Relaxed structures from a DFT study of SiMe3Cl adsorbed on fluorinated α-Al2O3(0001), with 15.3 bridging F per nm²

They can include metastable forms and reference structures, such as a clean host or a free molecule. Learned potentials proposed many of the starting structures, and made any amorphous part.

A slab (Al42C3ClF42H9O42Si), relaxed in r2SCAN+rVV10 with the first 28 atoms held:
140
Lattice="12.5758 0 0 -6.2879 10.891 0 0 0 27" pbc="T T F"
F 10.91 0.639 5
F 1.387 1.123 5.001
F 3.873 1.349 5.001
F 6.419 2.195 5.001
F 9.472 2.679 5
F -0.618 2.905 5
F 1.928 3.751 5
F 4.981 4.235 5
F 7.466 4.461 5
F -2.563 5.307 5
F 0.489 5.791 5
F 2.975 6.017 5
F 5.521 6.863 5
F -4.002 7.347 5
F -1.516 7.573 5
F 1.03 8.419 5.001
F 4.082 8.903 5
F 6.568 9.129 5
F -3.462 9.975 5
F -0.409 10.459 5
F 2.077 10.684 5
Al 5.391 1.038 5.824
Al 0.899 2.593 5.824
Al 8.984 4.149 5.824
Al 4.492 5.705 5.824
Al 0.001 7.261 5.824
Al -4.49 8.817 5.824
Al 3.594 10.373 5.824
Al 2.696 0.519 6.153
Al 10.78 2.075 6.152
Al 6.288 3.631 6.153
Al 1.798 5.186 6.153
Al -2.694 6.742 6.152
Al 5.39 8.298 6.152
Al 0.899 9.854 6.153
O 4.28 0.076 7.066
O 6.778 0.556 7.065
O 9.605 0.924 7.066
O -0.212 1.632 7.065
O 2.287 2.112 7.067
O 5.113 2.48 7.067
O 7.873 3.188 7.066
O 10.372 3.668 7.066
O 0.622 4.036 7.066
O 3.382 4.744 7.066
O 5.88 5.224 7.066
O 8.707 5.592 7.066
O -1.11 6.3 7.066
O 1.388 6.78 7.066
O 4.215 7.148 7.065
O 6.975 7.855 7.065
O -3.103 8.335 7.066
O -0.276 8.703 7.066
O 2.483 9.412 7.066
O 4.982 9.891 7.066
O -4.768 10.258 7.066
Al 0.001 0.001 7.881
Al 8.085 1.556 7.88
Al 3.594 3.112 7.887
Al -0.897 4.668 7.881
Al 7.187 6.223 7.879
Al 2.696 7.779 7.88
Al -1.796 9.335 7.881
Al 5.389 1.037 8.425
Al 0.9 2.593 8.426
Al 8.985 4.149 8.425
Al 4.491 5.704 8.425
Al 0.001 7.261 8.426
Al -4.491 8.816 8.425
Al 3.594 10.373 8.425
O 8.362 0.112 9.242
O 11.188 0.482 9.242
O 1.111 0.958 9.238
O 3.872 1.669 9.243
O 6.699 2.038 9.239
O 9.198 2.517 9.241
O -0.62 3.224 9.242
O 2.206 3.594 9.242
O 4.705 4.073 9.242
O 7.464 4.78 9.24
O -2.285 5.15 9.242
O 0.214 5.629 9.242
O 2.971 6.338 9.24
O 5.799 6.705 9.242
O 8.299 7.184 9.242
O -1.519 7.892 9.243
O 1.307 8.263 9.242
O 3.807 8.741 9.241
O 6.564 9.446 9.241
O -3.184 9.817 9.241
O -0.684 10.296 9.242
Al 2.695 0.517 10.162
Al 10.781 2.074 10.163
Al 6.288 3.629 10.154
Al 1.798 5.186 10.162
Al -2.693 6.742 10.163
Al 5.39 8.299 10.16
Al 0.898 9.855 10.163
Al 0.001 -0.001 10.476
Al 8.087 1.555 10.474
Al 3.592 3.109 10.489
Al -0.896 4.667 10.477
Al 7.188 6.224 10.473
Al 2.694 7.78 10.474
Al -1.796 9.336 10.477
F 7.057 0.403 11.311
F 9.6 1.243 11.312
F -0.485 1.467 11.31
F 2.549 1.952 11.297
F 5.117 2.797 11.306
F 7.603 3.027 11.305
F -1.925 3.513 11.311
F 0.619 4.356 11.311
F 3.113 4.589 11.305
F 6.161 5.067 11.312
F 8.7 5.91 11.312
F -1.384 6.135 11.312
F 1.668 6.626 11.312
F 4.209 7.467 11.308
F 6.698 7.688 11.313
F -2.824 8.18 11.311
F -0.281 9.023 11.312
F 2.21 9.248 11.311
F 5.26 9.735 11.31
F -4.773 10.571 11.308
F -2.283 10.804 11.31
H 4.546 5.787 13.217
H 6.62 3.528 13.598
Cl 3.411 2.808 14.256
C 4.397 5.829 14.295
H 3.366 6.139 14.48
C 6.466 3.585 14.676
H 5.061 6.599 14.699
H 6.645 2.594 15.096
Si 4.752 4.182 15.075
H 7.215 4.268 15.087
C 4.449 4.207 16.91
H 3.425 4.511 17.135
H 4.613 3.222 17.349
H 5.127 4.913 17.398

A slab (Al42C3ClF42H9O42Si), relaxed in r2SCAN+rVV10 with the first 28 atoms held:
140
Lattice="12.5758 0 0 -6.2879 10.891 0 0 0 27" pbc="T T F"
F 10.91 0.639 5
F 1.387 1.123 5.001
F 3.873 1.349 5.001
F 6.419 2.195 5.001
F 9.472 2.679 5
F -0.618 2.905 5
F 1.928 3.751 5
F 4.981 4.235 5
F 7.466 4.461 5
F -2.563 5.307 5
F 0.489 5.791 5
F 2.975 6.017 5
F 5.521 6.863 5
F -4.002 7.347 5
F -1.516 7.573 5
F 1.03 8.419 5.001
F 4.082 8.903 5
F 6.568 9.129 5
F -3.462 9.975 5
F -0.409 10.459 5
F 2.077 10.684 5
Al 5.391 1.038 5.824
Al 0.899 2.593 5.824
Al 8.984 4.149 5.824
Al 4.492 5.705 5.824
Al 0.001 7.261 5.824
Al -4.49 8.817 5.824
Al 3.594 10.373 5.824
Al 2.695 0.519 6.153
Al 10.78 2.075 6.153
Al 6.289 3.631 6.153
Al 1.797 5.186 6.153
Al -2.693 6.742 6.152
Al 5.39 8.298 6.152
Al 0.899 9.854 6.152
O 4.28 0.077 7.065
O 6.778 0.557 7.066
O 9.605 0.924 7.065
O -0.212 1.632 7.066
O 2.287 2.112 7.066
O 5.113 2.48 7.066
O 7.872 3.188 7.065
O 10.371 3.668 7.067
O 0.622 4.036 7.066
O 3.382 4.744 7.066
O 5.88 5.224 7.066
O 8.707 5.592 7.066
O -1.11 6.3 7.067
O 1.389 6.78 7.066
O 4.215 7.148 7.066
O 6.975 7.856 7.066
O -3.103 8.336 7.065
O -0.276 8.704 7.065
O 2.483 9.411 7.066
O 4.982 9.891 7.066
O -4.768 10.259 7.066
Al 0 0.001 7.881
Al 8.085 1.557 7.881
Al 3.593 3.112 7.881
Al -0.897 4.668 7.887
Al 7.187 6.224 7.88
Al 2.696 7.779 7.88
Al -1.795 9.336 7.878
Al 5.39 1.039 8.425
Al 0.898 2.594 8.426
Al 8.984 4.149 8.426
Al 4.492 5.705 8.426
Al 0.001 7.26 8.425
Al -4.492 8.818 8.425
Al 3.594 10.373 8.425
O 8.361 0.112 9.241
O 11.188 0.482 9.241
O 1.112 0.962 9.242
O 3.87 1.669 9.242
O 6.697 2.038 9.242
O 9.195 2.515 9.239
O -0.621 3.225 9.242
O 2.208 3.594 9.24
O 4.707 4.073 9.242
O 7.464 4.781 9.242
O -2.286 5.151 9.243
O 0.213 5.63 9.244
O 2.972 6.337 9.241
O 5.799 6.707 9.242
O 8.298 7.186 9.241
O -1.52 7.894 9.239
O 1.307 8.262 9.242
O 3.807 8.741 9.243
O 6.565 9.448 9.242
O -3.185 9.819 9.241
O -0.684 10.297 9.24
Al 2.694 0.521 10.163
Al 10.779 2.075 10.162
Al 6.289 3.63 10.163
Al 1.797 5.185 10.161
Al -2.694 6.743 10.155
Al 5.391 8.299 10.163
Al 0.899 9.855 10.16
Al 0 0.002 10.477
Al 8.085 1.556 10.476
Al 3.594 3.113 10.476
Al -0.898 4.666 10.49
Al 7.187 6.224 10.475
Al 2.696 7.779 10.475
Al -1.798 9.339 10.47
F 7.055 0.4 11.31
F 9.599 1.238 11.308
F -0.486 1.47 11.31
F 2.566 1.958 11.311
F 5.108 2.799 11.312
F 7.599 3.024 11.31
F -1.94 3.51 11.299
F 0.624 4.35 11.304
F 3.111 4.583 11.309
F 6.16 5.069 11.312
F 8.703 5.914 11.31
F -1.382 6.147 11.308
F 1.667 6.624 11.31
F 4.21 7.466 11.312
F 6.702 7.692 11.312
F -2.825 8.183 11.308
F -0.285 9.024 11.308
F 2.206 9.245 11.313
F 5.26 9.736 11.312
F -4.773 10.578 11.311
F -2.282 10.804 11.311
H 0.065 7.441 13.214
H -3 7.014 13.584
Cl -0.966 4.449 14.289
C 0.185 7.411 14.296
H 1.177 7.011 14.514
C -2.844 6.989 14.662
H 0.143 8.438 14.67
H -2.99 8.002 15.048
H -3.611 6.346 15.099
Si -1.141 6.373 15.079
C -0.904 6.229 16.918
H 0.079 5.82 17.156
H -1.658 5.577 17.362
H -0.985 7.212 17.39

A slab (Al42C3ClF42H9O42Si), relaxed in r2SCAN+rVV10 with the first 28 atoms held:
140
Lattice="12.5758 0 0 -6.2879 10.891 0 0 0 27" pbc="T T F"
F 10.91 0.639 5
F 1.387 1.123 5.001
F 3.873 1.349 5.001
F 6.419 2.195 5.001
F 9.472 2.679 5
F -0.618 2.905 5
F 1.928 3.751 5
F 4.981 4.235 5
F 7.466 4.461 5
F -2.563 5.307 5
F 0.489 5.791 5
F 2.975 6.017 5
F 5.521 6.863 5
F -4.002 7.347 5
F -1.516 7.573 5
F 1.03 8.419 5.001
F 4.082 8.903 5
F 6.568 9.129 5
F -3.462 9.975 5
F -0.409 10.459 5
F 2.077 10.684 5
Al 5.391 1.038 5.824
Al 0.899 2.593 5.824
Al 8.984 4.149 5.824
Al 4.492 5.705 5.824
Al 0.001 7.261 5.824
Al -4.49 8.817 5.824
Al 3.594 10.373 5.824
Al 2.696 0.519 6.154
Al 10.78 2.074 6.153
Al 6.289 3.631 6.154
Al 1.798 5.186 6.153
Al -2.694 6.742 6.153
Al 5.391 8.298 6.153
Al 0.899 9.854 6.153
O 4.28 0.076 7.066
O 6.779 0.555 7.066
O 9.605 0.924 7.066
O -0.212 1.632 7.066
O 2.287 2.112 7.067
O 5.114 2.48 7.067
O 7.874 3.188 7.066
O 10.372 3.668 7.066
O 0.622 4.036 7.065
O 3.382 4.744 7.066
O 5.88 5.224 7.066
O 8.707 5.592 7.066
O -1.11 6.3 7.066
O 1.388 6.78 7.066
O 4.216 7.148 7.066
O 6.975 7.855 7.066
O -3.103 8.335 7.066
O -0.276 8.703 7.066
O 2.483 9.412 7.066
O 4.981 9.891 7.066
O -4.768 10.259 7.066
Al 0.001 0 7.88
Al 8.085 1.556 7.881
Al 3.594 3.112 7.885
Al -0.897 4.668 7.879
Al 7.188 6.223 7.881
Al 2.696 7.779 7.879
Al -1.796 9.336 7.881
Al 5.39 1.038 8.426
Al 0.9 2.592 8.425
Al 8.984 4.149 8.426
Al 4.493 5.704 8.425
Al 0 7.263 8.425
Al -4.491 8.816 8.426
Al 3.594 10.373 8.426
O 8.363 0.112 9.242
O 11.188 0.482 9.243
O 1.111 0.959 9.24
O 3.869 1.668 9.242
O 6.701 2.038 9.237
O 9.2 2.517 9.242
O -0.62 3.225 9.242
O 2.206 3.594 9.241
O 4.705 4.074 9.242
O 7.464 4.781 9.24
O -2.286 5.15 9.242
O 0.214 5.629 9.239
O 2.972 6.337 9.239
O 5.799 6.706 9.242
O 8.298 7.185 9.243
O -1.52 7.892 9.242
O 1.307 8.263 9.241
O 3.808 8.74 9.242
O 6.564 9.446 9.242
O -3.185 9.817 9.242
O -0.684 10.297 9.242
Al 2.694 0.519 10.164
Al 10.781 2.075 10.163
Al 6.29 3.629 10.161
Al 1.799 5.186 10.152
Al -2.695 6.743 10.163
Al 5.39 8.296 10.164
Al 0.899 9.855 10.163
Al 8.086 1.557 10.476
Al 3.598 3.108 10.487
Al -0.899 4.669 10.473
Al 7.186 6.222 10.477
Al 2.695 7.781 10.473
Al -1.797 9.338 10.477
Al -6.288 10.889 10.475
F 7.058 0.402 11.31
F 9.602 1.243 11.311
F -0.483 1.467 11.312
F 2.549 1.958 11.303
F 5.121 2.784 11.293
F 7.606 3.027 11.307
F -1.921 3.513 11.313
F 0.619 4.358 11.309
F 3.108 4.583 11.307
F 6.157 5.066 11.309
F 8.702 5.91 11.311
F -1.382 6.136 11.311
F 1.663 6.624 11.304
F 4.207 7.464 11.312
F 6.699 7.69 11.313
F -2.824 8.181 11.312
F -0.282 9.022 11.311
F 2.209 9.247 11.312
F 5.259 9.735 11.311
F -4.774 10.575 11.31
F -2.283 10.806 11.31
H 0.845 2.959 13.338
H 2.516 5.637 13.495
Cl 4.006 2.72 14.246
C 0.85 2.963 14.428
C 2.564 5.53 14.579
H 0.765 1.929 14.769
H -0.036 3.507 14.769
H 3.518 5.939 14.917
H 1.762 6.133 15.014
Si 2.399 3.75 15.086
C 2.537 3.564 16.932
H 2.476 2.516 17.229
H 3.487 3.963 17.293
H 1.731 4.107 17.433

A slab (Al42C3ClF42H9O42Si), relaxed in r2SCAN+rVV10 with the first 28 atoms held:
140
Lattice="12.5758 0 0 -6.2879 10.891 0 0 0 27" pbc="T T F"
F 10.91 0.639 5
F 1.387 1.123 5.001
F 3.873 1.349 5.001
F 6.419 2.195 5.001
F 9.472 2.679 5
F -0.618 2.905 5
F 1.928 3.751 5
F 4.981 4.235 5
F 7.466 4.461 5
F -2.563 5.307 5
F 0.489 5.791 5
F 2.975 6.017 5
F 5.521 6.863 5
F -4.002 7.347 5
F -1.516 7.573 5
F 1.03 8.419 5.001
F 4.082 8.903 5
F 6.568 9.129 5
F -3.462 9.975 5
F -0.409 10.459 5
F 2.077 10.684 5
Al 5.391 1.038 5.824
Al 0.899 2.593 5.824
Al 8.984 4.149 5.824
Al 4.492 5.705 5.824
Al 0.001 7.261 5.824
Al -4.49 8.817 5.824
Al 3.594 10.373 5.824
Al 2.696 0.519 6.153
Al 10.78 2.075 6.152
Al 6.288 3.631 6.153
Al 1.798 5.186 6.152
Al -2.694 6.742 6.152
Al 5.391 8.298 6.152
Al 0.899 9.854 6.152
O 4.28 0.076 7.066
O 6.779 0.556 7.065
O 9.605 0.924 7.066
O -0.212 1.632 7.065
O 2.287 2.112 7.067
O 5.113 2.48 7.066
O 7.874 3.188 7.066
O 10.372 3.668 7.066
O 0.622 4.036 7.066
O 3.382 4.744 7.066
O 5.88 5.224 7.066
O 8.707 5.592 7.066
O -1.11 6.3 7.066
O 1.389 6.78 7.065
O 4.215 7.148 7.065
O 6.975 7.855 7.066
O -3.103 8.335 7.066
O -0.277 8.703 7.066
O 2.483 9.412 7.066
O 4.982 9.891 7.066
O -4.768 10.259 7.066
Al 0.001 0 7.881
Al 8.085 1.556 7.881
Al 3.594 3.112 7.887
Al -0.897 4.668 7.88
Al 7.187 6.223 7.88
Al 2.696 7.78 7.878
Al -1.796 9.336 7.881
Al 5.39 1.038 8.426
Al 0.9 2.592 8.426
Al 8.984 4.149 8.426
Al 4.492 5.704 8.425
Al 0 7.262 8.425
Al -4.491 8.816 8.425
Al 3.594 10.373 8.425
O 8.362 0.112 9.242
O 11.188 0.482 9.242
O 1.111 0.958 9.239
O 3.871 1.669 9.242
O 6.7 2.038 9.239
O 9.199 2.517 9.242
O -0.62 3.225 9.242
O 2.206 3.594 9.243
O 4.704 4.074 9.243
O 7.464 4.78 9.241
O -2.285 5.15 9.242
O 0.215 5.629 9.241
O 2.971 6.338 9.24
O 5.798 6.706 9.242
O 8.299 7.185 9.242
O -1.519 7.892 9.242
O 1.307 8.263 9.241
O 3.807 8.741 9.241
O 6.564 9.446 9.241
O -3.184 9.817 9.241
O -0.684 10.296 9.242
Al 2.694 0.518 10.162
Al 10.781 2.074 10.163
Al 6.289 3.629 10.16
Al 1.798 5.186 10.155
Al -2.694 6.743 10.163
Al 5.391 8.298 10.16
Al 0.898 9.856 10.163
Al 0.001 -0.001 10.476
Al 8.086 1.557 10.476
Al 3.594 3.108 10.49
Al -0.897 4.667 10.475
Al 7.187 6.223 10.475
Al 2.694 7.782 10.471
Al -1.796 9.337 10.477
F 7.058 0.402 11.31
F 9.6 1.243 11.311
F -0.485 1.467 11.31
F 2.55 1.953 11.298
F 5.117 2.792 11.302
F 7.603 3.027 11.308
F -1.924 3.513 11.312
F 0.619 4.357 11.31
F 3.109 4.588 11.309
F 6.159 5.067 11.309
F 8.701 5.91 11.311
F -1.382 6.135 11.312
F 1.668 6.625 11.31
F 4.207 7.466 11.309
F 6.698 7.689 11.313
F -2.824 8.18 11.311
F -0.281 9.022 11.311
F 2.209 9.247 11.311
F 5.259 9.735 11.31
F -4.773 10.572 11.307
F -2.283 10.805 11.31
H 4.561 5.853 13.23
H 1.525 5.357 13.602
Cl 3.6 2.812 14.264
C 4.695 5.798 14.311
H 5.696 5.41 14.507
C 1.679 5.311 14.68
H 4.64 6.814 14.71
H 0.925 4.644 15.101
Si 3.394 4.721 15.084
H 1.512 6.312 15.088
C 3.647 4.551 16.918
H 4.64 4.157 17.142
H 2.91 3.877 17.357
H 3.551 5.523 17.408
